Relaxed point defects in SnBa2O4 (I4/mmm)

Each is one defect in a periodic cell, named by the atoms that it adds and removes. Nearby atoms may have rearranged, and its site needn't be the most stable one. Unless it was free, the lattice is the bulk crystal's, which may come from another functional.

One Sn vacancy (Ba18O36Sn8, charge -3, atomic moments summing to 0.9 μB), loosely relaxed in r2SCAN:
62
Lattice="-6.238 -6.238 -6.6574 -6.238 6.238 -6.6574 6.238 -6.238 -6.6574" pbc="T T T"
O -6.236 -6.238 -17.566
O -4.18 -4.182 -15.385
Ba -2.093 -6.24 -15.278
Ba -6.238 -2.094 -15.277
Ba -1.951 -1.953 -15.173
O 0.001 -10.282 -13.313
O -2.089 -8.284 -13.316
O -4.137 -6.24 -13.316
O -2.089 -4.195 -13.316
O -6.237 -4.139 -13.316
Sn -4.143 -4.145 -13.316
O 0.001 -2.197 -13.312
O -8.284 -2.091 -13.315
O -4.191 -2.092 -13.316
O -10.281 -0.001 -13.313
Sn -4.181 -0.002 -13.314
O -2.194 -0.001 -13.312
Ba -1.959 -1.962 -11.457
Ba -2.092 -6.239 -11.353
Ba -6.237 -2.093 -11.354
O 0.001 -8.254 -11.225
O -4.181 -4.182 -11.247
O -0.001 -4.224 -11.225
O -8.253 0 -11.226
O -4.222 -0.001 -11.225
O -2.016 -6.239 -8.747
O 2.018 -6.24 -8.746
O -2.056 -2.06 -8.728
O 2.058 -2.06 -8.728
O -6.237 -2.018 -8.747
O -6.237 2.015 -8.747
O -2.059 2.058 -8.727
Ba 0.001 -4.147 -8.62
Ba -4.144 -0.001 -8.62
Ba -4.287 -4.288 -8.516
Ba 4.287 -4.288 -8.516
Ba 0.001 -0.001 -8.485
Ba -4.286 4.285 -8.516
Sn -2.055 -6.239 -6.657
O 0.001 -6.24 -6.658
O -2.045 -4.149 -6.659
O 2.047 -4.149 -6.658
Sn -6.237 -2.057 -6.657
Sn -2.093 -2.095 -6.659
O 0.001 -2.102 -6.658
Sn 2.095 -2.096 -6.659
O -4.147 -2.046 -6.659
O -6.237 -0.001 -6.658
O -2.099 -0.001 -6.658
O -4.148 2.044 -6.657
Sn -6.238 2.054 -6.657
Sn -2.093 2.093 -6.658
Ba -4.276 -4.278 -4.8
Ba 4.279 -4.279 -4.799
Ba 0.001 -0.001 -4.83
Ba -4.277 4.276 -4.8
Ba 0.001 -4.147 -4.696
Ba -4.144 -0.001 -4.696
O -2.055 -2.057 -4.59
O 2.058 -2.059 -4.589
O -2.055 2.056 -4.588
O -0.001 -0.002 -2.415
